Relaxed structures: amorphous SiO2/HfO2 with an oxide layer of 75% Dy and 25% V

Each slab has the added oxide between SiO2 below and HfO2 above. Learned potentials melted, quenched and relaxed it. DFT then relaxed only its middle, for up to 12 steps.

A slab (Dy6Hf24O110Si24V2), relaxed in r2SCAN:
166
Lattice="10.5 0 0 0 10.5 0 0 0 29" pbc="T T F"
O 9.453 3.037 5.143
O 6.88 1.986 5.154
O 0.9 5.006 5.247
O 8.8 5.603 5.368
O 7.811 8.13 5.389
O 8.746 0.333 5.527
O 3.539 5.602 5.545
O 6.226 5.941 5.647
Si 8.409 1.913 5.73
O 4.389 0.881 5.806
Si 9.922 4.499 5.763
O 1.839 7.519 5.758
O 4.967 3.49 5.853
Si 2.026 5.938 6.011
Si 7.684 6.596 5.99
Si 5.539 1.998 6.077
O 10.185 8.838 6.076
Si 8.664 9.329 6.137
O 2.057 10.131 6.058
Si 4.941 5.082 6.163
Si 1.22 8.806 6.5
Si 3.386 0.126 6.848
O 8.416 2.32 7.301
O 10.035 4.465 7.392
O 3.985 9.291 7.533
O 5.978 1.661 7.622
O 1.813 5.718 7.612
O 7.998 6.759 7.605
O 8.048 9.364 7.657
O 4.933 5.23 7.767
O 3.024 1.074 8.091
O 1.264 8.725 8.122
O 1.68 3.224 8.19
Si 0.859 4.606 8.306
O 5.887 7.891 8.316
Si 7.259 2.281 8.416
Si 7.469 8.053 8.457
Si 4.512 8.521 8.835
Si 2.766 2.364 9.03
O 6.742 3.698 8.986
Si 5.255 4.378 9.094
O 4.138 3.204 9.301
O 9.984 10.046 9.409
O 3.504 7.463 9.508
Si 0.537 8.855 9.541
O 7.807 1.283 9.571
O 0.585 4.951 9.851
O 7.782 8.179 10.021
O 4.776 9.633 10.026
O 10.434 7.434 10.109
Si 9.078 0.58 10.298
O 5.241 5.413 10.322
O 2.213 1.991 10.509
O 1.762 9.13 10.584
O 10.095 1.728 10.743
Si 0.531 6.152 10.925
Si 2.766 7.905 10.874
O 2.014 6.619 11.488
O 8.562 10.202 11.537
Si 0.982 1.804 11.578
Si 7.837 8.742 11.567
Si 4.893 9.568 11.644
Si 5.368 5.114 11.923
O 3.783 8.367 12.07
O 6.34 9.125 12.086
O 6.408 3.928 12.201
O 10.362 5.598 12.276
O 4.343 0.346 12.437
O 1.275 0.52 12.499
O 0.763 3.138 12.453
O 8.51 7.708 12.534
O 3.925 4.662 12.568
O 5.725 6.419 12.804
Dy 4.792 2.555 12.938
Si 0.129 4.327 13.322
Dy 7.826 6.024 13.639
Hf 2.646 10.478 13.836
Dy 3.653 6.545 13.867
O 9.164 4.294 13.993
O 2.972 2.036 14.059
O 1.133 4.494 14.601
O 2.317 8.56 14.647
O 5.666 2.49 14.79
O 5.191 7.744 14.956
O 4.489 10.325 15.328
O 6.897 4.866 15.424
O 1.679 0.433 15.508
O 4.159 5.182 15.536
O 10.161 2.26 15.566
Hf 1.726 2.541 15.59
O 8.674 6.699 15.643
Dy 9.699 4.512 16.206
V 4.957 8.843 16.161
Hf 5.036 1.595 16.338
V 5.572 4.854 16.383
Hf 1.582 9.113 16.585
O 6.988 0.84 16.782
Hf 8.926 1.269 16.78
O 3.242 2.365 16.877
O 3.642 8.288 17.108
O 6.495 8.812 17.055
O 10.227 10.174 17.084
O 1.047 3.765 17.245
Hf 7.782 7.143 17.301
O 5.662 3.382 17.405
O 0.841 7.417 17.401
O 5.897 6.209 17.475
O 8.701 3.068 17.59
O 4.853 0.189 18.083
O 1.947 10.299 18.244
O 8.899 5.641 18.258
O 8.821 8.228 18.571
Hf 6.77 10.356 18.748
O 8.658 0.682 18.833
Hf 1.876 3.505 18.987
O 3.524 4.779 19.032
Hf 10.387 6.983 19.066
Hf 0.023 10.443 19.142
Dy 4.475 7.023 19.202
Hf 4.96 3.372 19.338
Dy 8.444 3.844 19.523
Hf 3.486 10.473 19.52
O 3.372 2.114 19.601
O 0.738 1.784 19.709
O 0.744 5.1 19.73
O 6.149 8.723 19.742
O 6.287 1.739 19.752
O 6.355 4.851 19.805
O 3.32 8.6 19.853
O 0.623 8.68 19.863
O 4.784 3.428 21.412
O 10.033 3.423 21.403
O 4.784 6.928 21.41
O 10.032 6.926 21.404
O 4.785 10.43 21.411
O 10.034 10.428 21.407
O 2.064 3.429 21.599
O 7.313 3.43 21.605
O 2.063 6.928 21.603
O 7.313 6.931 21.611
O 2.065 10.427 21.602
O 7.315 10.432 21.606
Hf 0.95 1.677 21.884
Hf 6.199 1.681 21.895
Hf 0.951 5.176 21.885
Hf 6.201 5.18 21.895
Hf 0.951 8.678 21.887
Hf 6.202 8.682 21.893
Hf 3.535 3.428 22.994
Hf 8.789 3.428 22.992
Hf 3.538 6.927 22.995
Hf 8.791 6.928 22.995
Hf 3.537 10.427 22.994
Hf 8.789 10.43 22.994
O 2.392 1.68 23.41
O 4.835 1.678 23.371
O 7.644 1.681 23.419
O 10.087 1.679 23.364
O 2.392 5.177 23.416
O 4.836 5.179 23.37
O 7.646 5.179 23.421
O 10.087 5.176 23.36
O 2.393 8.678 23.417
O 4.835 8.677 23.367
O 7.645 8.684 23.421
O 10.087 8.673 23.363

A slab (Dy6Hf24O110Si24V2), relaxed in r2SCAN:
166
Lattice="10.5 0 0 0 10.5 0 0 0 30" pbc="T T F"
O 8.882 0.385 5.311
O 0.942 1.291 5.404
O 3.593 0.827 5.538
O 0.524 9.231 5.534
O 6.196 0.616 5.623
O 0.556 6.672 5.765
Si 10.387 0.167 5.891
O 2.601 3.229 6.046
Si 2.325 1.642 6.147
O 7.774 2.646 6.104
Si 7.65 1.052 6.157
O 9.667 4.363 6.262
O 2.803 8.039 6.27
Si 1.197 8.036 6.386
Si 4.857 0.524 6.522
O 7.023 5.058 6.527
O 5.389 7.23 6.453
Si 0.125 5.529 6.832
Si 8.195 3.984 6.883
O 4.294 5.002 6.858
Si 5.708 5.776 7.115
Si 4.173 8.086 7.131
O 4.696 9.592 7.223
Si 2.924 4.26 7.261
O 10.269 0.291 7.501
O 1.544 5.079 7.492
O 7.701 0.554 7.709
O 2.305 1.253 7.75
O 4.858 1.587 7.78
O 9.619 6.216 7.926
O 0.794 8.129 7.984
O 8.791 8.791 8.406
Si 8.999 10.402 8.411
O 8.339 3.732 8.48
O 3.883 7.493 8.624
Si 3.509 1.893 8.657
O 3.242 3.494 8.666
O 5.988 5.991 8.702
Si 9.894 7.629 8.662
Si 5.004 6.901 9.66
O 9.228 0.306 9.995
O 3.682 1.12 10.055
Si 8.159 3.745 10.051
O 10.108 7.546 10.243
O 5.86 7.927 10.531
O 9.421 2.877 10.584
O 4.125 5.95 10.607
O 6.778 3.067 10.653
O 8.23 5.189 10.78
O 2.288 9.521 11.105
Si 9.457 1.411 11.21
Si 3.336 0.155 11.305
Dy 0.2 9.08 11.532
O 0.322 0.968 11.919
Si 6.181 3.32 12.143
Si 4.003 5.521 12.145
O 4.796 4.076 12.188
O 4.671 10.204 12.258
O 8.337 1.361 12.416
Si 8.356 5.257 12.392
O 3.021 1.326 12.464
Dy 6.499 8.169 12.508
O 2.492 5.302 12.559
O 8.616 9.342 12.683
O 5.888 1.922 12.979
O 9.714 4.726 13.027
O 7.286 4.097 13.064
O 4.785 6.614 13.104
O 7.804 6.574 13.073
O 0.615 8.042 13.397
V 4.534 1.046 13.517
Si 8.546 0.187 13.551
Dy 1.334 1.74 13.818
Dy 0.887 5.813 13.768
O 1.949 10.193 14.421
O 9.796 0.654 14.508
O 3.72 2.405 14.464
O 7.324 0.019 14.618
Si 1.473 8.694 14.611
O 5.732 8.42 14.714
O 1.288 3.84 14.833
O 2.515 7.489 14.928
O 4.817 0.265 15.053
O 4.176 4.856 15.069
Hf 4.492 6.783 15.238
Dy 7.964 4.777 15.314
Si 6.114 9.811 15.417
O 9.63 6.152 15.468
Si 4.463 3.384 15.56
O 6.072 3.216 15.963
O 0.403 8.772 15.963
O 1.325 1.709 16.115
O 6.453 6.213 16.13
O 9.64 3.373 16.308
Hf 10.408 0.276 16.468
V 0.771 3.617 16.46
O 3.871 3.019 17.043
Hf 0.019 6.991 16.99
O 6.28 9.712 16.995
O 1.024 5.237 17.121
O 3.726 6.762 17.103
O 8.916 0.538 17.7
Hf 2.86 1.352 17.93
O 7.698 4.383 17.857
O 1.141 0.115 18.017
O 8.799 7.111 18.037
O 1.467 2.947 18.146
Hf 5.853 3.157 18.077
Hf 6.848 6.386 18.077
O 3.428 9.867 18.3
O 5.01 1.349 18.533
O 5.309 4.981 18.635
O 0.816 7.748 18.766
Hf 5.393 9.782 18.774
O 5.549 7.706 18.863
Hf 3.773 6.351 18.956
Hf 1.7 9.429 19.549
Hf 8.875 0.562 19.695
Hf 8.542 4.103 19.706
O 9.785 2.444 19.819
O 2.514 1.307 19.94
O 6.966 2.791 19.906
O 2.813 4.723 19.883
Hf 1.171 3.468 19.991
O 10.346 5.033 19.96
O 3.053 7.953 19.96
O 7.086 10.038 19.98
O 7.562 6.054 20.105
Dy 9.592 7.273 20.12
O 10.142 9.63 20.09
O 4.704 9.876 21.049
O 4.751 6.314 21.112
O 4.627 2.838 21.286
Hf 3.661 1.111 21.712
O 8.168 1.062 21.686
O 8.141 4.353 21.718
O 8.139 8.067 21.695
O 2.221 9.75 21.721
O 2.134 2.979 21.784
Hf 3.702 4.617 21.818
O 2.345 6.362 21.925
Hf 3.718 8.048 21.856
Hf 6.619 2.835 22.065
Hf 6.618 6.338 22.065
Hf 6.619 9.836 22.068
O 5.729 1.085 22.69
O 10.204 2.826 22.722
O 5.73 4.586 22.683
O 10.203 6.331 22.724
O 5.728 8.086 22.692
O 10.203 9.83 22.733
Hf 9.141 1.084 23.438
Hf 9.142 4.584 23.425
Hf 9.141 8.084 23.434
O 2.781 1.082 23.611
O 2.783 4.586 23.61
O 2.785 8.084 23.621
Hf 1.454 2.831 23.658
Hf 1.456 6.332 23.66
Hf 1.456 9.829 23.663
O 7.927 2.833 23.785
O 7.925 6.328 23.78
O 7.924 9.83 23.791
O 0.415 1.084 24.507
O 0.416 4.579 24.498
O 0.414 8.078 24.505

A slab (Dy6Hf24O110Si24V2), relaxed in r2SCAN:
166
Lattice="10.5 0 0 0 10.5 0 0 0 30" pbc="T T F"
O 8.595 2.858 5.491
O 0.786 3.398 5.668
O 10.207 0.818 5.756
O 5.875 2.416 5.813
O 2.65 5.409 5.83
O 3.262 2.797 5.966
O 3.583 8.041 6.04
O 1.741 9.798 6.032
Si 10.053 2.413 6.094
O 4.184 0.282 6.252
Si 7.246 3.088 6.393
Si 2.167 3.931 6.371
O 9.866 8.601 6.45
Si 4.482 1.883 6.497
O 5.073 6.066 6.604
Si 3.532 6.531 6.644
O 7.477 7.368 6.641
Si 3.209 9.513 6.627
Si 0.245 10.005 6.566
O 7.181 4.684 6.675
Si 6.567 6.095 7.178
Si 8.673 8.107 7.474
O 10.048 2.59 7.704
O 7.49 2.323 7.802
O 2.063 4.099 8.005
O 4.572 2.184 8.086
O 2.935 6.519 8.164
O 3.147 9.309 8.23
O 0.291 10.341 8.156
O 8.343 9.506 8.269
Si 8.811 2.454 8.724
O 8.938 7.068 8.743
O 6.499 6.269 8.799
Si 2.335 5.307 9.076
Si 9.527 10.202 9.166
O 8.989 1.172 9.674
Si 4.625 1.785 9.659
O 8.702 3.749 9.656
Si 7.678 6.84 9.746
O 4.748 0.175 9.762
Si 3.492 9.647 9.753
O 1.084 5.595 10.04
O 3.576 5.011 10.114
O 7.086 8.189 10.379
O 3.269 2.226 10.479
O 5.856 2.412 10.507
O 9.828 9.482 10.538
O 2.26 10.361 10.536
O 3.904 8.335 10.584
O 8.042 5.875 10.971
Si 8.61 4.379 11.132
Si 2.199 1.301 11.298
O 0.744 1.884 11.495
Si 3.712 5.069 11.718
Si 0.818 5.414 11.65
O 10.06 4.405 11.811
Si 7.137 8.907 11.798
O 7.314 10.496 11.914
Dy 9.602 0.531 12.017
Si 6.05 2.996 12.008
O 7.582 3.542 12.062
O 4.891 4.111 12.231
Si 4.179 8.102 12.164
O 2.197 4.623 12.306
O 4.035 6.509 12.364
O 0.593 6.766 12.4
O 5.67 8.633 12.567
O 2.731 1.068 12.888
O 8.205 8.427 12.921
O 3.123 8.877 13.094
O 5.913 2.027 13.306
O 0.697 9.887 13.31
Si 2.269 10.154 13.664
Dy 10.178 7.998 13.851
O 8.71 1.046 13.984
Dy 7.11 10.13 14.239
Dy 1.862 3.214 14.322
O 10.293 3.955 14.59
Si 5.66 2.302 14.921
O 4.391 3.285 15.115
O 2.605 10.232 15.221
O 5.5 0.741 15.434
Hf 9.318 2.374 15.351
O 0.759 1.741 15.483
O 0.714 7.043 15.485
O 8.594 8.943 15.473
O 7.05 2.757 15.651
O 6.781 6.732 15.945
O 4.765 8.637 15.99
O 1.996 4.329 16.166
Dy 2.517 8.025 16.4
Dy 0.072 5.215 16.467
O 4.123 6.156 16.575
O 0.491 9.633 16.553
O 8.706 0.795 16.838
V 9.331 9.669 16.837
V 5.567 7.188 16.877
Hf 1.782 0.813 17.033
O 9.07 3.537 17.015
Hf 3.794 4.019 17.034
O 3.382 1.986 17.205
Hf 4.828 10.344 17.203
Hf 7.397 2.809 17.842
O 5.657 3.852 17.817
O 3.006 9.828 17.757
O 5.911 8.874 18.103
O 9.2 8.685 18.23
O 6.024 1.156 18.304
O 1.903 7.106 18.277
O 0.629 1.353 18.524
O 5.959 6.492 18.504
O 0.135 5.02 18.733
O 3.449 4.698 19.053
O 7.594 4.292 19.367
O 8.237 1.718 19.484
Hf 1.749 5.795 19.555
Hf 5.494 4.76 19.726
Hf 6.287 8.089 19.954
Hf 10.069 1.405 20.127
O 8.091 6.85 20.211
Hf 6.451 0.988 20.265
Hf 9.198 5.023 20.254
Hf 9.385 8.439 20.26
O 7.768 9.589 20.304
O 5.643 2.891 20.643
O 10.359 3.267 20.746
O 0.182 6.607 20.723
O 5.344 9.901 20.67
O 0.042 10.03 20.731
O 5.313 6.496 20.796
O 3.959 1.288 22.39
O 9.209 1.294 22.384
O 3.955 4.791 22.388
O 9.204 4.793 22.385
O 3.958 8.291 22.391
O 9.207 8.285 22.388
O 1.235 1.286 22.586
O 6.487 1.288 22.577
O 1.233 4.788 22.591
O 6.482 4.788 22.578
O 1.235 8.282 22.589
O 6.484 8.288 22.579
Hf 0.12 3.037 22.872
Hf 5.369 3.037 22.869
Hf 0.118 6.535 22.878
Hf 5.368 6.538 22.868
Hf 0.122 10.035 22.871
Hf 5.368 10.038 22.872
Hf 2.706 1.285 23.976
Hf 7.956 1.288 23.968
Hf 2.707 4.785 23.977
Hf 7.953 4.787 23.969
Hf 2.706 8.284 23.978
Hf 7.953 8.286 23.97
O 3.999 3.037 24.342
O 9.247 3.04 24.34
O 4.002 6.538 24.345
O 9.248 6.537 24.349
O 3.999 10.04 24.348
O 9.248 10.04 24.338
O 1.557 3.036 24.402
O 6.806 3.037 24.395
O 1.559 6.535 24.409
O 6.806 6.538 24.393
O 1.557 10.034 24.401
O 6.807 10.038 24.396

A slab (Dy6Hf24O110Si24V2), relaxed in r2SCAN:
166
Lattice="10.5 0 0 0 10.5 0 0 0 29" pbc="T T F"
O 2.804 2.815 5.085
O 8.186 3.61 5.066
O 5.684 2.677 5.232
O 4.209 0.537 5.296
O 9.304 6.249 5.323
O 0.268 4.088 5.406
O 7.726 0.898 5.45
O 0.856 7.983 5.508
Si 4.201 2.12 5.658
Si 7.235 2.443 5.741
Si 9.264 4.665 5.74
O 8.827 8.846 5.749
O 6.186 9.282 5.729
O 3.549 8.567 5.816
Si 1.425 3.113 5.977
Si 9.853 7.605 6.059
Si 4.667 9.713 6.117
Si 7.643 9.903 6.142
O 0.707 1.694 6.371
Si 2.077 8.446 6.491
O 1.689 9.894 7.096
O 4.124 2.274 7.264
O 8.797 4.752 7.294
O 7.365 2.613 7.363
O 1.978 3.761 7.362
Si 0.971 0.713 7.653
O 2.145 7.383 7.724
O 10.065 7.369 7.685
O 4.688 10.034 7.705
O 7.71 10.076 7.753
Si 2.926 2.761 8.231
Si 7.881 3.848 8.281
O 10.11 0.345 8.416
O 1.993 1.491 8.661
Si 0.854 7.152 8.689
Si 8.569 0.75 8.824
O 8.601 2.47 9.172
O 7.087 4.887 9.209
O 0.986 5.606 9.257
Si 5.017 9.718 9.275
O 3.116 3.697 9.542
O 6.398 9.015 9.597
O 0.775 8.219 9.871
O 3.98 8.591 9.89
O 4.739 0.609 10.13
Si 2.228 4.948 10.094
O 8.056 7.323 10.112
O 8.167 0.05 10.209
O 3.236 6.168 10.257
Si 7.178 6.022 10.409
Si 7.783 8.947 10.614
Si 4.269 7.26 10.745
O 5.674 6.484 10.8
Si 0.206 8.254 11.384
O 9.285 8.917 11.52
O 1.699 4.572 11.6
Si 4.573 1.005 11.697
O 7.788 5.153 11.65
O 0.119 6.706 11.891
O 6.824 8.883 12.027
O 4.162 2.476 12.14
O 1.392 8.98 12.246
O 3.794 7.634 12.316
O 3.632 10.35 12.409
O 6.068 0.906 12.454
Si 0.776 5.431 12.601
Si 2.896 8.976 12.805
O 10.016 4.51 13.124
Si 8.416 4.895 13.095
Si 6.673 10.046 13.081
Dy 5.308 3.37 13.73
O 7.654 3.646 13.828
O 8.094 10.321 13.833
O 5.72 5.565 14.011
O 1.5 5.961 13.962
O 8.375 6.214 14.075
O 5.631 9.678 14.326
Dy 3.765 6.403 14.408
O 2.877 8.639 14.399
O 3.569 4.132 14.805
O 10.438 9.427 14.92
O 6.079 1.707 15.323
V 8.855 9.694 15.266
Dy 10.297 6.289 15.427
Hf 6.926 6.06 15.564
V 5.279 0.247 15.669
O 3.644 0.706 15.762
Dy 7.959 2.862 15.834
O 8.261 8.179 15.831
O 5.263 7.273 15.93
Dy 2.351 2.957 16.078
Dy 1.937 9.651 16.087
O 8.822 0.745 16.211
O 0.972 1.185 16.32
O 8.725 4.913 16.305
O 6.145 4.191 16.357
O 0.857 4.534 16.521
O 0.809 7.749 16.803
O 5.861 9.899 17.038
Hf 10.19 1.011 17.829
Hf 5.206 8.02 17.795
O 3.443 9.082 17.762
O 8.902 2.755 17.95
O 3.66 3.216 17.858
O 6.618 6.291 17.854
O 3.957 6.257 18.044
Hf 5.185 4.626 18.054
Hf 10.258 4.401 18.163
O 9.064 9.721 18.174
O 9.487 6.362 18.301
Hf 10.411 8.212 18.502
O 1.059 10.082 18.468
O 0.882 2.541 18.652
O 1.403 4.888 19.323
O 6.621 8.261 19.325
O 6.661 1.081 19.426
O 6.577 4.286 19.437
Hf 7.86 6.327 19.51
Hf 2.726 9.644 19.543
Hf 2.613 2.944 19.566
Hf 7.718 9.905 19.647
Hf 7.795 2.671 19.694
Hf 2.734 6.322 19.658
O 1.438 7.897 19.745
O 3.371 1.061 19.956
O 9.066 4.518 20.049
O 9.191 1.069 20.085
O 3.898 4.557 20.101
O 9.034 8.027 20.145
O 3.983 8.054 20.098
O 2.681 2.791 21.731
O 7.932 2.799 21.734
O 2.687 6.297 21.73
O 7.935 6.295 21.735
O 2.685 9.802 21.734
O 7.936 9.795 21.735
O 5.21 2.794 21.928
O 10.46 2.796 21.93
O 5.213 6.297 21.931
O 10.463 6.295 21.924
O 5.215 9.796 21.925
O 10.462 9.795 21.932
Hf 4.096 1.044 22.218
Hf 9.348 1.045 22.218
Hf 4.099 4.545 22.214
Hf 9.346 4.545 22.218
Hf 4.1 8.047 22.216
Hf 9.348 8.044 22.218
Hf 1.434 2.794 23.317
Hf 6.681 2.794 23.318
Hf 1.434 6.294 23.313
Hf 6.685 6.295 23.321
Hf 1.434 9.795 23.32
Hf 6.683 9.795 23.318
O 0.285 1.046 23.745
O 2.727 1.047 23.694
O 5.534 1.044 23.744
O 7.976 1.048 23.689
O 0.287 4.548 23.743
O 2.729 4.544 23.684
O 5.536 4.545 23.743
O 7.978 4.547 23.693
O 0.287 8.042 23.744
O 2.728 8.047 23.686
O 5.537 8.049 23.746
O 7.979 8.045 23.691

A slab (Dy6Hf24O110Si24V2), relaxed in r2SCAN:
166
Lattice="10.5 0 0 0 10.5 0 0 0 30" pbc="T T F"
O 7.322 1.73 5.5
O 6.641 9.567 5.579
O 9.236 10.458 5.608
O 0.609 8.67 5.724
O 7.77 4.581 5.817
O 7.495 7.1 5.765
O 1.306 0.767 5.968
O 10.034 6.24 6.031
Si 7.697 0.242 6.052
O 2.22 6.694 6.225
O 4.83 7.526 6.167
Si 6.352 8.117 6.311
Si 0.179 10.134 6.263
O 3.028 2.708 6.438
Si 7.357 3.101 6.406
Si 8.454 5.959 6.407
O 4.219 4.967 6.527
Si 0.727 7.261 6.525
Si 3.73 6.478 6.792
O 5.844 3.1 7.023
Si 1.938 1.7 7.14
Si 4.263 3.494 7.194
O 8.655 2.882 7.335
O 7.672 0.173 7.686
O 0.671 2.4 7.941
O 6.643 8.289 7.894
O 0.143 10.117 7.893
O 8.443 6.073 8.041
O 0.541 7.594 8.126
O 2.887 0.908 8.226
O 3.634 6.554 8.389
Si 9.725 2.888 8.522
Si 7.491 9.409 8.695
O 3.903 3.24 8.787
Si 0.024 8.908 8.974
O 10.012 4.357 9.157
O 8.912 8.848 9.222
O 4.322 8.965 9.226
Si 3.538 1.802 9.437
Si 8.996 5.556 9.457
Si 4.129 7.412 9.649
O 4.913 1.055 9.803
O 9.393 1.892 9.783
O 5.525 6.762 10.145
O 6.685 9.754 10.059
O 7.641 5.091 10.243
Si 5.102 10.021 10.203
O 0.845 9.087 10.309
O 9.686 6.592 10.486
O 2.652 1.921 10.768
O 3.192 7.432 11.003
Si 6.598 6.023 11.068
Si 9.683 1.807 11.409
O 4.426 9.761 11.656
O 0.424 2.789 11.78
O 10.201 0.301 11.883
O 7.465 7.206 11.877
Si 0.445 9.373 11.859
Si 2.013 2.803 11.988
Si 9.132 6.885 12.009
O 2.591 4.271 12.062
O 5.922 4.987 12.086
O 8.41 2.317 12.21
Si 3.382 8.617 12.18
O 9.937 8.23 12.463
O 1.918 9.222 12.578
Dy 3.966 5.508 13.044
O 9.143 5.605 12.951
Dy 7.68 3.989 13.242
O 4.197 7.828 13.315
O 2.336 2.02 13.447
O 6.887 10.369 13.82
O 4.396 3.492 14.276
Dy 6.279 8.174 14.345
O 5.72 5.974 14.466
O 4.659 0.789 14.581
V 3.55 2.148 14.707
O 7.266 2.291 14.984
V 6.383 0.794 15.093
O 8.029 4.662 15.338
O 3.194 5.811 15.284
Si 4.731 6.176 15.741
O 7.981 7.441 15.761
O 4.995 7.742 16.067
Si 8.554 5.96 16.162
O 2.967 2.254 16.337
O 6.614 9.899 16.267
O 10.133 5.925 16.56
O 5.589 2.067 16.722
O 2.561 9.376 16.658
O 9.851 9.397 16.69
Hf 6.799 3.683 16.778
O 5.199 5.132 16.887
Dy 1.812 5.458 16.967
Hf 8.13 8.991 17.36
O 7.899 5.538 17.609
Hf 1.033 9.134 17.694
Dy 4.328 8.901 17.825
Hf 4.161 2.238 18.129
O 3.136 6.793 18.061
O 7.96 3.087 18.243
O 2.959 4.079 18.351
O 0.67 7.203 18.523
O 0.735 0.38 18.602
O 7.998 0.02 18.695
O 0.286 4.044 18.651
O 4.981 0.418 18.76
O 5.53 3.686 18.764
O 5.623 7.251 18.773
Hf 9.614 5.788 18.86
O 8.472 7.729 18.946
Dy 9.527 1.785 18.96
Hf 4.469 5.529 18.964
O 2.689 9.098 19.433
O 2.872 1.983 19.802
Hf 6.584 0.431 20.128
Hf 1.735 3.804 20.105
Hf 7.027 3.615 20.221
O 8.201 5.371 20.229
Hf 6.959 7.17 20.218
Hf 1.806 7.299 20.241
Hf 1.798 0.303 20.289
O 2.969 5.566 20.422
O 8.109 1.949 20.531
O 0.416 5.688 20.634
O 0.499 2.062 20.681
O 5.712 5.505 20.674
O 6.096 9.038 20.68
O 5.614 2.111 20.751
O 0.614 9.023 20.77
O 1.653 0.302 22.348
O 6.902 0.302 22.338
O 1.652 3.8 22.345
O 6.9 3.805 22.338
O 1.654 7.306 22.344
O 6.901 7.301 22.336
O 4.375 0.306 22.531
O 9.627 0.303 22.538
O 4.371 3.803 22.53
O 9.626 3.804 22.538
O 4.375 7.303 22.538
O 9.624 7.306 22.532
Hf 0.243 2.054 22.83
Hf 5.491 2.055 22.817
Hf 0.239 5.556 22.823
Hf 5.488 5.553 22.819
Hf 0.243 9.053 22.828
Hf 5.491 9.055 22.817
Hf 2.909 0.302 23.929
Hf 8.155 0.302 23.924
Hf 2.905 3.801 23.927
Hf 8.152 3.803 23.924
Hf 2.905 7.303 23.928
Hf 8.152 7.303 23.923
O 1.61 2.054 24.305
O 4.054 2.053 24.347
O 6.859 2.056 24.291
O 4.049 5.549 24.348
O 1.607 5.557 24.296
O 6.854 5.554 24.295
O 9.297 5.556 24.347
O 1.613 9.052 24.303
O 4.055 9.056 24.347
O 6.859 9.054 24.292
O 9.3 2.053 24.351
O 9.301 9.051 24.351
